Relaxed crystal structures

BaSrAlF7 (P4/nmm), relaxed in r2SCAN:
{"group": "P4/nmm", "origin": 2, "cell": {"a": 5.292, "c": 10.193}, "sites": [["Ba", "2c", 0.25, 0.25, 0.3866], ["Sr", "2a", 0.75, 0.25, 0], ["Al", "2c", 0.25, 0.25, 0.8008], ["F", "2b", 0.75, 0.25, 0.5], ["F", "2c", 0.25, 0.25, 0.6335], ["F", "2c", 0.25, 0.25, 0.9868], ["F", "8j", 0.0111, 0.0111, 0.8212]]}

Ba2AlF7 (P4/nmm), relaxed in r2SCAN:
{"group": "P4/nmm", "origin": 2, "cell": {"a": 5.44, "c": 10.398}, "sites": [["Ba", "2c", 0.25, 0.25, 0.3887], ["Ba", "2a", 0.75, 0.25, 0], ["Al", "2c", 0.25, 0.25, 0.7914], ["F", "2b", 0.75, 0.25, 0.5], ["F", "2c", 0.25, 0.25, 0.6277], ["F", "2c", 0.25, 0.25, 0.9778], ["F", "8j", 0.0163, 0.0163, 0.8107]]}

Ba3Al2F12 (P-4m2), relaxed in r2SCAN:
{"group": "P-4m2", "cell": {"a": 5.697, "c": 8.186}, "sites": [["Ba", "1a", 0, 0, 0], ["Ba", "1b", 0.5, 0.5, 0], ["Ba", "1c", 0.5, 0.5, 0.5], ["Al", "2g", 0, 0.5, 0.248], ["F", "2g", 0, 0.5, 0.0192], ["F", "2g", 0, 0.5, 0.4613], ["F", "8l", 0.2293, 0.2822, 0.2323]]}

Ba2AlF7 (P42/m), relaxed in r2SCAN:
{"group": "P4_2/m", "cell": {"a": 7.732, "c": 5.651}, "sites": [["Ba", "4j", 0.1252, 0.7433, 0], ["Al", "2d", 0.5, 0, 0], ["F", "2e", 0, 0, 0.25], ["F", "4j", 0.2968, 0.1105, 0], ["F", "8k", 0.5827, 0.1402, 0.2315]]}

Ba2AlF7 (P42/m), relaxed in PBE:
{"group": "P4_2/m", "cell": {"a": 7.872, "c": 5.705}, "sites": [["Ba", "4j", 0.1252, 0.745, 0], ["Al", "2d", 0.5, 0, 0], ["F", "2e", 0, 0, 0.25], ["F", "4j", 0.3022, 0.1164, 0], ["F", "8k", 0.5871, 0.1368, 0.2317]]}

BaCaAlF7 (P-421m), relaxed in r2SCAN:
{"group": "P-42_1m", "cell": {"a": 5.339, "c": 10.478}, "sites": [["Ca", "2a", 0, 0, 0], ["Ba", "2c", 0, 0.5, 0.576], ["Al", "2c", 0, 0.5, 0.2105], ["F", "2b", 0, 0, 0.5], ["F", "4e", 0.1734, 0.6734, 0.0838], ["F", "4e", 0.2602, 0.7602, 0.8226], ["F", "4e", 0.1667, 0.6667, 0.3243]]}
